Relaxed point defects in Be3P2O8 (Fdd2)

Each is one defect in a periodic cell, named by the atoms that it adds and removes. Nearby atoms may have rearranged, and its site needn't be the most stable one. Unless it was free, the lattice is the bulk crystal's, which may come from another functional.

One interstitial Au atom (AuBe24O64P16, charge +3), loosely relaxed in r2SCAN:
105
Lattice="7.6591 0 -5.0725 -7.6591 0 -5.0725 -3.8296 13.2029 0" pbc="T T T"
O 0.362 1.36 -9.279
O -4.143 11.912 -9.311
O 0.014 4.017 -8.953
Be -2.944 10.857 -9.034
Be -0.83 2.435 -8.945
O -3.691 9.335 -8.877
O -3.171 4.314 -8.77
O 1.913 2.548 -7.654
Be 1.099 3.979 -7.656
P -3.828 4.94 -7.603
P 0.011 8.262 -7.592
O -5.562 10.701 -7.613
O -1.315 2.336 -7.503
Be -4.159 9.865 -7.418
O -2.749 10.837 -7.389
O -0.684 6.975 -7.261
O -3.241 6.259 -7.108
O -0.472 11.783 -6.754
O 4.179 1.278 -6.69
O -3.436 1.351 -6.69
O -7.907 11.902 -6.662
Be 3.017 2.427 -6.396
Be -4.606 2.464 -6.39
O 3.844 3.937 -6.369
O -3.815 3.981 -6.376
Be -1.87 6.508 -6.354
O -7.684 9.218 -6.381
O -0.017 9.227 -6.367
Be -6.764 10.75 -6.406
Be 0.791 10.741 -6.374
P -1.933 1.625 -6.343
O 0.5 4.148 -6.272
P -1.939 11.597 -6.302
O -4.231 8.801 -6.172
Au -5.607 7.207 -6.107
O 3.252 9.016 -6.137
O -1.274 0.34 -5.929
O -2.566 12.881 -5.908
O -1.541 5.23 -5.403
O -2.14 7.911 -5.207
O -1.902 2.599 -5.104
O 5.737 2.565 -5.124
Be 4.952 4.032 -5.134
Be -2.707 4.051 -5.102
P -7.712 4.898 -5.141
P -0.032 4.904 -5.112
Be -8.781 9.175 -5.1
Be -1.023 9.199 -5.114
O -1.964 10.595 -5.088
O -9.461 10.708 -5.07
Be -0.022 0.041 -5.045
O -5.14 2.333 -4.958
O 2.47 2.329 -4.971
P 3.883 8.317 -4.98
O -6.156 10.743 -4.991
O 1.339 10.91 -4.945
O -6.895 6.22 -4.77
O 0.684 6.195 -4.805
P -3.559 8.28 -4.843
O -4.414 6.997 -4.498
O 3.207 7.06 -4.539
O 0.372 1.328 -4.088
O -4.18 11.887 -4.057
Be -0.795 2.489 -3.853
O 0.03 3.979 -3.854
Be 1.909 6.501 -3.929
P -5.792 1.599 -3.836
P 1.893 1.597 -3.806
Be -2.978 10.837 -3.755
P -5.696 11.55 -3.81
P 2.02 11.649 -3.839
O -3.284 4.335 -3.7
O -8.166 8.993 -3.704
O -0.384 9.109 -3.746
O -3.764 9.245 -3.703
Be -5.793 6.544 -3.49
O -6.459 12.792 -3.492
O -5.176 0.286 -3.436
O 2.586 0.317 -3.434
O 1.356 12.924 -3.436
O 2.315 5.218 -2.897
O -5.425 5.188 -2.798
O 1.343 7.706 -2.781
O -6.12 7.942 -2.785
Be 3.896 0.045 -2.594
O 1.953 2.571 -2.569
Be 1.153 4.01 -2.649
P -0.123 8.287 -2.552
Be -7.705 13.181 -2.617
O -1.419 2.392 -2.459
P -3.892 4.934 -2.487
Be -4.987 9.164 -2.45
O -5.77 10.602 -2.548
O -2.341 10.858 -2.391
O -0.951 7.085 -2.265
O -3.343 6.264 -2.04
P -1.973 1.61 -1.318
P -1.757 11.655 -1.266
O 0.574 4.261 -1.238
Be -2.048 6.646 -1.238
O -1.25 0.34 -0.979
O -2.466 12.927 -0.932
O -1.523 5.281 -0.356
O -2.287 7.993 -0.276
Be 0.036 0.054 -0.137

One interstitial Au atom (AuBe24O64P16, charge +1), loosely relaxed in r2SCAN:
105
Lattice="7.6591 0 -5.0725 -7.6591 0 -5.0725 -3.8296 13.2029 0" pbc="T T T"
O 0.408 1.433 -9.345
O -4.236 11.768 -9.344
Be -0.822 2.573 -8.919
O -0.028 4.028 -8.878
O -3.799 9.177 -8.878
Be -3.005 10.631 -8.918
O -3.265 4.268 -8.752
O -0.561 8.936 -8.756
O -5.739 10.574 -7.654
Be 3.807 0.004 -7.594
O 1.907 2.628 -7.649
Be 1.094 4.132 -7.63
P -3.852 5.008 -7.596
P 0.024 8.198 -7.598
Be -4.922 9.071 -7.631
Be -7.636 13.198 -7.597
Au -3.843 13.189 -7.544
O -1.303 2.302 -7.446
O -2.516 10.901 -7.446
O -3.181 6.288 -7.206
O -0.648 6.918 -7.209
O -3.429 1.359 -6.628
O 4.162 1.351 -6.638
O -0.394 11.846 -6.624
O -7.99 11.853 -6.642
Be 3.013 2.54 -6.368
Be -4.576 2.57 -6.395
O -3.779 4.035 -6.362
O 3.815 4.017 -6.35
O -7.643 9.187 -6.353
O -0.051 9.169 -6.363
Be 0.749 10.632 -6.399
Be -6.842 10.664 -6.371
Be -1.914 6.603 -6.333
P -1.96 1.691 -6.238
O 0.535 4.247 -6.207
O -7.096 4.253 -6.198
O 3.268 8.95 -6.199
O -4.364 8.959 -6.206
P -1.865 11.517 -6.238
O -1.304 0.418 -5.704
O -2.521 12.791 -5.706
O -1.54 5.293 -5.349
O -2.289 7.914 -5.349
O 5.717 2.602 -5.069
Be 4.929 4.121 -5.108
Be -2.715 4.17 -5.08
P -7.713 4.991 -5.058
P 3.886 8.212 -5.057
Be -1.114 9.037 -5.08
Be -8.757 9.082 -5.111
O -9.544 10.602 -5.069
O -5.102 2.424 -4.967
O 2.426 2.352 -4.962
O -1.9 2.685 -5.049
P -0.03 4.995 -5.044
P -3.798 8.211 -5.044
O -1.927 10.524 -5.048
O 1.283 10.77 -4.974
O -6.253 10.855 -4.967
Be 0.002 0.002 -4.807
O -7.042 6.271 -4.663
O 0.667 6.269 -4.677
O -4.494 6.936 -4.676
O 3.216 6.933 -4.662
O 0.375 1.369 -3.991
O -4.204 11.837 -3.992
P -5.735 1.704 -3.843
Be -0.783 2.578 -3.781
O 0.028 4.032 -3.796
Be -5.762 6.6 -3.808
Be 1.936 6.604 -3.809
O -3.855 9.174 -3.796
Be -3.045 10.629 -3.78
P -5.731 11.541 -3.753
P 1.905 11.496 -3.849
P 1.901 1.665 -3.75
O -3.3 4.284 -3.676
O -0.528 8.92 -3.675
O -5.1 0.4 -3.428
O 2.593 0.392 -3.364
O -6.424 12.813 -3.365
O 1.262 12.799 -3.441
O -5.402 5.278 -2.828
O 2.295 5.282 -2.83
O -6.123 7.921 -2.829
O 1.575 7.925 -2.828
O 1.972 2.656 -2.541
Be 1.139 4.14 -2.545
P -3.891 5 -2.511
P 0.063 8.202 -2.512
Be -4.967 9.064 -2.545
O -5.8 10.548 -2.545
O -1.413 2.41 -2.4
O -2.418 10.799 -2.397
O -3.208 6.278 -2.122
O -0.619 6.925 -2.123
P -1.992 1.657 -1.254
Be -1.914 6.602 -1.286
P -1.836 11.549 -1.251
O -1.299 0.368 -0.91
O -2.526 12.841 -0.908
O -1.56 5.261 -0.324
O -2.268 7.943 -0.326
Be 0.005 0.012 -0.163

One interstitial Au atom (AuBe24O64P16, charge -1), loosely relaxed in r2SCAN:
105
Lattice="7.6591 0 -5.0725 -7.6591 0 -5.0725 -3.8296 13.2029 0" pbc="T T T"
Be -0.025 0.032 -10.13
O 0.371 1.362 -9.224
O -4.231 11.902 -9.137
Be -0.786 2.538 -8.904
O 0.09 3.969 -8.935
O -3.917 9.266 -8.878
Be -3.071 10.735 -8.865
O -0.666 8.89 -8.676
P -3.606 4.871 -7.778
O 1.913 2.621 -7.652
O -2.006 4.747 -7.734
Be 3.782 0.031 -7.576
Be 1.129 4.119 -7.638
Be -5.024 9.191 -7.571
O -5.801 10.656 -7.579
O -1.277 2.178 -7.5
P 0.039 8.244 -7.525
O -2.495 10.867 -7.447
Au -3.401 7.057 -7.323
O -0.432 6.89 -7.12
Be -1.535 5.869 -6.839
O -3.471 1.35 -6.668
O 4.171 1.332 -6.606
O -8.046 11.9 -6.584
O -0.418 11.905 -6.605
O 3.862 3.945 -6.488
Be 3.008 2.513 -6.39
Be -4.623 2.552 -6.404
O -3.832 3.97 -6.434
P -1.961 1.591 -6.322
O -7.698 9.243 -6.263
O -0.047 9.234 -6.308
Be -6.906 10.737 -6.309
Be 0.733 10.739 -6.328
P -1.926 11.613 -6.283
O 0.603 4.318 -6.199
O -4.335 9.084 -6.166
O 3.269 9.112 -6.218
O -1.358 0.292 -5.859
O -2.638 12.885 -5.935
O -1.503 5.228 -5.325
Be -2.719 4.093 -5.2
Be 4.909 4.075 -5.165
O -1.9 2.597 -5.119
O 5.76 2.609 -5.091
P -7.702 4.97 -5.068
O -2.296 8.12 -5.111
P 3.778 8.307 -5.074
Be -0.055 0.019 -5.032
O -5.165 2.33 -4.974
O 2.359 2.254 -5.03
P -0.008 4.962 -4.986
Be -8.835 9.106 -5.042
Be -1.136 9.167 -4.997
O -9.605 10.626 -5.031
O -1.946 10.691 -5.019
P -3.783 8.359 -4.94
O -6.313 10.887 -4.905
O 1.336 10.887 -4.925
O 3.005 7.065 -4.783
O -7.041 6.263 -4.66
O -4.519 7.1 -4.589
O 0.606 6.252 -4.545
O 0.315 1.319 -4.063
O 3.901 4.133 -4.036
O -4.237 11.927 -4.023
P -5.788 1.645 -3.81
P 1.836 1.614 -3.796
Be -0.812 2.513 -3.83
O 0.034 3.947 -3.803
O -3.329 4.306 -3.804
Be -5.778 6.654 -3.788
Be -3.072 10.775 -3.773
P 1.916 11.611 -3.759
Be 1.914 6.521 -3.721
O -3.948 9.365 -3.747
P -5.75 11.635 -3.742
O -0.483 9.084 -3.606
O 2.517 0.331 -3.392
O -5.14 0.359 -3.376
O -6.447 12.909 -3.382
O 1.227 12.885 -3.388
O -5.387 5.299 -2.857
O 2.278 5.256 -2.816
O -6.117 8.048 -2.831
O 1.534 7.985 -2.729
O 1.919 2.583 -2.572
Be 1.203 4.133 -2.561
P -3.874 4.973 -2.592
Be 3.789 0.029 -2.523
P 0.026 8.288 -2.451
Be -5.014 9.219 -2.537
O -5.834 10.683 -2.499
O -1.428 2.347 -2.433
O -2.463 10.875 -2.371
O -3.191 6.233 -2.138
O -0.7 7.03 -2.094
P -1.976 1.634 -1.247
O 0.512 4.262 -1.18
Be -1.957 6.607 -1.246
P -1.892 11.595 -1.201
O -1.289 0.352 -0.865
O -2.583 12.868 -0.828
O -1.568 5.256 -0.295
O -2.37 7.973 -0.288

One interstitial Au atom (AuBe24O64P16, charge -3), loosely relaxed in r2SCAN:
105
Lattice="7.6591 0 -5.0725 -7.6591 0 -5.0725 -3.8296 13.2029 0" pbc="T T T"
O 0.378 1.421 -9.334
O -4.207 11.783 -9.334
Be -0.836 2.564 -8.94
O 0.015 4.046 -8.948
O -3.841 9.159 -8.949
Be -2.99 10.64 -8.94
O 1.897 2.628 -7.683
Be 1.092 4.11 -7.667
Be -4.919 9.094 -7.668
O -5.725 10.576 -7.683
O -1.503 2.617 -7.608
P -3.832 5.019 -7.626
P 0.003 8.186 -7.626
O -2.321 10.589 -7.609
Be -3.632 0.111 -7.485
Be -0.196 13.093 -7.485
O -3.122 6.286 -7.275
O -0.709 6.919 -7.277
Au 0.001 0.001 -6.866
O 4.087 1.289 -6.559
O -7.914 11.915 -6.558
O -3.236 1.341 -6.525
O -0.591 11.865 -6.523
P -1.62 1.611 -6.361
Be -4.378 2.536 -6.372
Be 2.955 2.493 -6.36
O 3.814 3.979 -6.427
O -3.693 4.067 -6.392
O -0.137 9.137 -6.392
O -7.64 9.226 -6.427
Be -6.782 10.712 -6.359
Be 0.549 10.667 -6.371
P -2.208 11.594 -6.36
O -7.103 4.278 -6.256
Be -1.915 6.602 -6.33
O -4.429 8.858 -6.25
O 3.277 8.926 -6.256
O 0.604 4.346 -6.248
O -1.469 5.366 -5.344
O -2.359 7.838 -5.342
O 5.722 2.636 -5.165
O -1.628 2.837 -5.24
Be -2.526 4.133 -5.165
Be 4.924 4.105 -5.167
Be -8.751 9.099 -5.168
Be -1.302 9.071 -5.164
O -2.201 10.367 -5.24
O -9.55 10.567 -5.165
P -7.71 4.997 -5.109
P 3.883 8.207 -5.109
O 2.332 2.34 -4.97
O -5.125 2.394 -5.004
P 0.047 5.053 -5.047
P -3.876 8.152 -5.047
O 1.297 10.807 -5.004
O -6.157 10.862 -4.97
O -1.463 0.666 -4.807
O 0.726 6.383 -4.783
O -4.555 6.823 -4.783
O -2.366 12.539 -4.806
O -7.068 6.293 -4.713
O 3.241 6.913 -4.712
Be 0.001 0.001 -4.474
Be -1.125 1.961 -3.964
Be -2.703 11.244 -3.963
P -5.772 1.676 -3.871
P 1.943 11.528 -3.871
O -3.252 4.247 -3.77
O 0.167 4.202 -3.795
O 4.3 4.33 -3.792
Be -5.774 6.567 -3.847
Be 1.946 6.638 -3.848
O -8.127 8.876 -3.792
O -3.996 9.004 -3.795
O -0.575 8.958 -3.77
O 0.476 1.37 -3.644
P 1.964 1.73 -3.645
P -5.791 11.473 -3.645
O -4.303 11.837 -3.641
O -5.121 0.393 -3.462
O 1.289 12.809 -3.464
O 2.801 0.59 -3.19
O -6.632 12.612 -3.194
O -5.371 5.227 -2.921
O 1.544 7.977 -2.922
O 2.319 5.381 -2.791
O -6.149 7.822 -2.79
Be 1.19 4.181 -2.589
P -3.863 4.939 -2.608
P 0.036 8.266 -2.607
Be -5.019 9.023 -2.589
O -1.595 2.338 -2.521
O 2.141 2.812 -2.529
O -5.971 10.391 -2.528
O -2.23 10.867 -2.522
O -3.187 6.221 -2.195
O -0.64 6.984 -2.196
Be -1.913 6.602 -1.352
P -2.053 1.625 -1.293
P -1.774 11.579 -1.292
O -1.29 0.384 -0.918
O -2.539 12.819 -0.917
O -1.562 5.269 -0.376
O -2.265 7.935 -0.375
Be 0 -0.001 -0.097

One interstitial Au atom (AuBe24O64P16, charge -2, atomic moments summing to 0.7 μB), relaxed in r2SCAN:
105
Lattice="7.6591 0 -5.0725 -7.6591 0 -5.0725 -3.8296 13.2029 0" pbc="T T T"
O 0.388 1.416 -9.347
O -4.216 11.788 -9.346
Be -0.813 2.546 -8.957
Be -3.014 10.659 -8.957
O -0.008 4.035 -8.934
O -3.818 9.17 -8.934
O 1.896 2.626 -7.681
Be 1.086 4.116 -7.659
Be -4.913 9.089 -7.66
O -5.724 10.578 -7.681
O -1.407 2.49 -7.569
P -3.832 5.012 -7.625
P 0.004 8.192 -7.625
O -2.419 10.716 -7.569
Be -3.661 0.088 -7.504
Be -0.167 13.117 -7.503
O -3.127 6.28 -7.269
O -0.703 6.925 -7.271
Au 0 0.001 -6.977
O 4.095 1.297 -6.571
O -7.922 11.908 -6.569
O -3.264 1.335 -6.538
O -0.564 11.87 -6.536
Be -4.413 2.55 -6.372
Be 2.964 2.509 -6.367
O 3.813 3.984 -6.416
O -3.706 4.059 -6.388
O -0.124 9.146 -6.388
O -7.64 9.22 -6.415
Be -6.791 10.696 -6.366
Be 0.585 10.654 -6.371
P -1.691 1.609 -6.289
Be -1.914 6.602 -6.331
P -2.137 11.595 -6.289
O -7.098 4.272 -6.24
O 0.584 4.324 -6.241
O -4.41 8.88 -6.242
O 3.272 8.932 -6.24
O -1.477 5.366 -5.338
O -2.351 7.838 -5.337
O 5.729 2.624 -5.156
O -1.678 2.847 -5.229
Be 4.925 4.108 -5.162
Be -8.752 9.096 -5.162
O -2.15 10.357 -5.229
O -9.557 10.58 -5.156
Be -2.562 4.167 -5.148
P -7.717 4.994 -5.098
P 3.891 8.211 -5.098
Be -1.266 9.037 -5.147
O 2.35 2.348 -4.973
O -5.109 2.385 -4.993
P 0.038 5.043 -5.041
P -3.866 8.162 -5.041
O 1.281 10.817 -4.993
O -6.176 10.856 -4.973
O -1.471 0.694 -4.881
O -2.359 12.51 -4.881
O 0.727 6.365 -4.775
O -4.556 6.84 -4.775
O -7.077 6.287 -4.695
O 3.25 6.918 -4.695
Be 0 0.001 -4.573
Be -1.088 2.006 -3.955
Be -2.741 11.198 -3.954
P -5.765 1.674 -3.865
P 1.937 11.53 -3.865
O 0.147 4.176 -3.792
O -3.267 4.254 -3.755
O 4.332 4.294 -3.763
Be -5.778 6.573 -3.844
Be 1.95 6.632 -3.845
O -8.16 8.912 -3.762
O -3.976 9.029 -3.792
O -0.561 8.951 -3.754
O 0.471 1.348 -3.722
P 1.961 1.727 -3.665
P -5.79 11.477 -3.664
O -4.299 11.857 -3.72
O -5.127 0.383 -3.45
O 1.298 12.82 -3.451
O 2.774 0.561 -3.222
O -6.604 12.642 -3.223
O -5.382 5.237 -2.904
O 1.555 7.968 -2.904
O 2.321 5.358 -2.805
O -6.149 7.846 -2.804
Be 1.174 4.178 -2.583
P -3.873 4.953 -2.593
P 0.046 8.252 -2.592
Be -5.002 9.026 -2.583
O -1.574 2.329 -2.52
O 2.109 2.782 -2.525
O -5.938 10.422 -2.525
O -2.251 10.875 -2.521
O -3.195 6.233 -2.185
O -0.631 6.971 -2.184
P -2.044 1.622 -1.291
Be -1.913 6.602 -1.347
P -1.783 11.582 -1.291
O -1.292 0.374 -0.924
O -2.536 12.83 -0.924
O -1.567 5.264 -0.372
O -2.26 7.939 -0.372
Be 0.001 0 -0.113

One interstitial Au atom (AuBe24O64P16, atomic moments summing to 0.7 μB), loosely relaxed in r2SCAN:
105
Lattice="7.6591 0 -5.0725 -7.6591 0 -5.0725 -3.8296 13.2029 0" pbc="T T T"
O -4.276 11.913 -9.263
O 0.351 1.341 -9.186
O -4.044 9.332 -8.995
Be -3.115 10.826 -8.958
Be -0.81 2.499 -8.893
O -0.009 3.985 -8.863
O -3.301 4.225 -8.745
Au -2.252 8.611 -7.743
O -5.799 10.641 -7.65
Be -3.824 0.029 -7.553
O 1.899 2.573 -7.599
Be 1.111 4.076 -7.609
P 0.076 8.138 -7.59
Be -5.063 9.154 -7.63
O -1.368 2.345 -7.471
P -3.839 4.932 -7.55
O -2.704 11.128 -7.486
O -3.094 6.167 -7.142
O -0.425 6.755 -7.099
O -0.421 11.805 -6.737
O -3.436 1.325 -6.567
O 4.164 1.318 -6.63
O -8.036 11.893 -6.615
O -7.713 9.269 -6.408
Be -6.888 10.734 -6.386
Be 0.78 10.663 -6.409
P -1.921 1.623 -6.289
Be -4.597 2.493 -6.324
Be 3.007 2.484 -6.344
O -3.783 3.959 -6.32
O 3.834 3.969 -6.335
Be -1.799 6.499 -6.288
O 0.1 9.155 -6.336
P -1.915 11.634 -6.314
O -7.133 4.234 -6.194
O 0.599 4.206 -6.164
O -4.377 8.894 -6.242
O -1.208 0.359 -5.91
O -2.462 12.925 -5.786
O -1.499 5.206 -5.309
O -2.273 7.862 -5.279
O -1.961 10.568 -5.154
O -1.864 2.592 -5.053
O 5.731 2.592 -5.071
Be -2.674 4.066 -5.06
Be 4.941 4.082 -5.086
P 3.81 8.28 -5.113
Be -8.737 9.125 -5.09
Be -1.099 9.091 -5.14
O -9.589 10.627 -5.058
Be 0.033 0.022 -4.997
P 0.013 4.931 -5.001
P -7.708 4.961 -5.025
P -3.797 8.182 -5.042
O -6.245 10.898 -5.01
O 1.252 10.945 -4.969
O 2.456 2.343 -4.917
O -5.202 2.361 -4.925
O -4.489 6.915 -4.658
O -7.003 6.222 -4.642
O 0.676 6.211 -4.596
O 3.168 7.007 -4.648
O -4.18 11.865 -4.077
O 0.374 1.341 -4.015
O -7.755 8.836 -3.904
P -5.802 1.624 -3.777
Be -0.777 2.506 -3.785
O 0.055 3.967 -3.764
Be -5.74 6.571 -3.753
O -3.863 9.195 -3.845
Be -3.04 10.671 -3.835
P -5.701 11.581 -3.804
P 1.892 11.627 -3.814
P 1.889 1.638 -3.734
O -3.256 4.244 -3.657
Be 1.927 6.608 -3.749
O -0.555 8.956 -3.717
O -5.12 0.34 -3.409
O -6.391 12.855 -3.408
O 1.263 12.91 -3.366
O 2.57 0.368 -3.333
O -5.374 5.205 -2.829
O 2.317 5.278 -2.761
O 1.512 7.952 -2.815
O -6.02 7.831 -2.734
Be -4.996 9.074 -2.612
O -5.781 10.585 -2.593
Be -7.673 13.188 -2.56
O 1.962 2.619 -2.506
Be 1.149 4.095 -2.512
P -3.87 4.945 -2.495
P -0.003 8.255 -2.527
O -1.425 2.387 -2.404
O -2.437 10.838 -2.422
O -3.213 6.233 -2.084
O -0.685 6.987 -2.108
P -1.883 11.582 -1.253
P -1.99 1.637 -1.249
Be -1.939 6.606 -1.238
O -4.374 9.004 -1.215
O -1.286 0.364 -0.898
O -2.585 12.854 -0.883
O -1.56 5.268 -0.268
O -2.318 7.997 -0.305
Be -0.027 0.032 -0.039

One interstitial Au atom (AuBe24O64P16, charge +2, atomic moments summing to 0.9 μB), loosely relaxed in r2SCAN:
105
Lattice="7.6591 0 -5.0725 -7.6591 0 -5.0725 -3.8296 13.2029 0" pbc="T T T"
O 0.375 1.345 -9.257
O -4.141 11.893 -9.327
Be -2.936 10.827 -9.041
Be -0.807 2.448 -8.938
O 0.017 3.971 -8.938
O -3.661 9.306 -8.859
O -3.146 4.273 -8.768
Be 1.109 3.992 -7.651
O 1.932 2.554 -7.647
P -3.826 4.933 -7.632
P 0.015 8.257 -7.583
O -5.55 10.711 -7.612
O -1.32 2.31 -7.505
Be -4.148 9.852 -7.386
O -2.735 10.861 -7.412
O -0.705 6.988 -7.24
O -3.235 6.249 -7.148
O -3.445 1.347 -6.687
O 4.189 1.283 -6.665
O -0.476 11.795 -6.729
O -7.907 11.89 -6.687
Be 3.032 2.447 -6.383
Be -4.614 2.473 -6.39
O 3.861 3.94 -6.367
O -3.825 3.983 -6.389
O -7.641 9.207 -6.41
O -0.046 9.231 -6.357
Be -6.762 10.716 -6.413
Be 0.769 10.719 -6.361
P -1.942 1.62 -6.339
O 0.475 4.108 -6.272
O -7.032 4.34 -6.267
Be -1.902 6.551 -6.33
Au -5.627 7.063 -6.258
P -1.953 11.6 -6.299
O -4.247 8.957 -6.097
O 3.267 9.038 -6.115
O -1.289 0.336 -5.91
O -2.578 12.89 -5.908
O -1.55 5.233 -5.407
O -2.202 7.904 -5.238
O -1.91 2.603 -5.107
O 5.757 2.563 -5.122
Be 4.982 4.044 -5.14
Be -2.718 4.066 -5.11
P -7.697 4.937 -5.078
P -0.041 4.901 -5.126
Be -8.734 9.155 -5.121
Be -1.095 9.171 -5.123
O -1.994 10.602 -5.094
O -9.446 10.694 -5.082
Be -0.031 0.028 -5.033
O -5.142 2.332 -4.957
O 2.462 2.346 -4.963
P 3.914 8.309 -4.985
O -6.212 10.777 -4.974
O 0.692 6.184 -4.86
P -3.638 8.288 -4.862
O 1.329 10.902 -4.937
O -6.978 6.231 -4.615
O 3.25 7.029 -4.588
O -4.439 7.003 -4.502
O 0.364 1.333 -4.088
O -4.198 11.873 -4.058
Be 1.911 6.542 -3.986
Be -0.801 2.502 -3.854
P -5.781 1.602 -3.825
P 1.883 1.61 -3.801
O 0.017 3.993 -3.848
Be -3.01 10.787 -3.757
P -5.713 11.549 -3.793
P 2.023 11.637 -3.839
O -3.298 4.318 -3.707
O -8.148 8.985 -3.707
O -0.514 9.127 -3.731
O -3.768 9.225 -3.662
Be -5.779 6.567 -3.538
O -5.153 0.296 -3.423
O 2.587 0.335 -3.434
O -6.447 12.805 -3.449
O 1.362 12.922 -3.446
O 2.327 5.196 -2.969
O 1.357 7.769 -2.947
O -5.413 5.203 -2.776
O -6.116 7.938 -2.738
Be 3.898 0.036 -2.601
O 1.928 2.578 -2.559
Be 1.14 4.043 -2.628
P -0.087 8.279 -2.601
Be -7.698 13.181 -2.585
O -1.418 2.392 -2.457
P -3.882 4.942 -2.49
O -5.781 10.596 -2.536
Be -4.973 9.15 -2.441
O -2.376 10.885 -2.39
O -0.865 7.05 -2.251
O -3.292 6.252 -2.051
P -1.959 1.61 -1.307
Be -1.997 6.636 -1.253
P -1.753 11.648 -1.272
O -1.226 0.344 -0.979
O -2.442 12.926 -0.908
O -1.518 5.266 -0.345
O -2.257 7.997 -0.301
Be 0.052 0.044 -0.124
